Relaxed structures: Cr(110) on KCl(001) (rock salt structure)

The metal film is strained to fit the substrate, and the learned potential PET-MAD placed it. DFT then relaxed the substrate's upper half and the film's two nearest planes, with the rest of the film rigid.

The substrate's slab alone (12 Cl and 12 K atoms), relaxed in r2SCAN+rVV10:
24
Lattice="4.4089 4.4089 0 -8.8178 8.8178 0 0 0 26.1986" pbc="T T F"
Cl 0 0 5.5
K -2.203 2.204 5.518
K 2.206 2.204 5.518
Cl -4.409 4.409 5.5
Cl 0 4.409 5.5
K -6.612 6.613 5.518
K -2.203 6.613 5.518
Cl -4.409 8.818 5.5
K 0 0 8.635
Cl -2.204 2.204 8.635
Cl 2.205 2.204 8.635
K -4.409 4.409 8.635
K 0 4.409 8.635
Cl -6.613 6.613 8.635
Cl -2.204 6.613 8.635
K -4.409 8.818 8.635
K -2.205 2.204 11.749
K 2.204 2.204 11.749
K -6.614 6.613 11.749
K -2.205 6.613 11.749
Cl 0 0 11.773
Cl -4.409 4.409 11.773
Cl 0 4.409 11.773
Cl -4.409 8.818 11.773

The strained film alone (48 Cr atoms), relaxed in r2SCAN+rVV10:
48
Lattice="4.4089 4.4089 0 -8.8178 8.8178 0 0 0 26.1986" pbc="T T F"
Cr 1.369 1.417 14.047
Cr -1.203 1.784 14.047
Cr 3.573 3.621 14.047
Cr 1.001 3.989 14.047
Cr -1.571 4.356 14.047
Cr -4.142 4.724 14.047
Cr 0.634 6.561 14.047
Cr -1.938 6.928 14.047
Cr -4.51 7.295 14.047
Cr -7.082 7.663 14.047
Cr -2.305 9.5 14.047
Cr -4.877 9.867 14.047
Cr 0.266 0.315 16.12
Cr 2.471 2.519 16.12
Cr -0.101 2.886 16.12
Cr -2.673 3.254 16.12
Cr 2.103 5.091 16.12
Cr -0.469 5.458 16.12
Cr -3.04 5.826 16.12
Cr -5.612 6.193 16.12
Cr -0.836 8.03 16.12
Cr -3.408 8.398 16.12
Cr -5.98 8.765 16.12
Cr -3.775 10.97 16.12
Cr 1.368 1.417 18.201
Cr -1.204 1.784 18.201
Cr 3.573 3.621 18.201
Cr 1.001 3.989 18.201
Cr -1.571 4.356 18.201
Cr -4.143 4.723 18.201
Cr 0.634 6.561 18.201
Cr -1.938 6.928 18.201
Cr -4.51 7.295 18.201
Cr -7.082 7.663 18.201
Cr -2.306 9.5 18.201
Cr -4.878 9.867 18.201
Cr 0.266 0.314 20.284
Cr 2.471 2.519 20.284
Cr -0.101 2.886 20.284
Cr -2.673 3.254 20.284
Cr 2.103 5.091 20.284
Cr -0.469 5.458 20.284
Cr -3.041 5.826 20.284
Cr -5.612 6.193 20.284
Cr -0.836 8.03 20.284
Cr -3.408 8.397 20.284
Cr -5.98 8.765 20.284
Cr -3.775 10.969 20.284
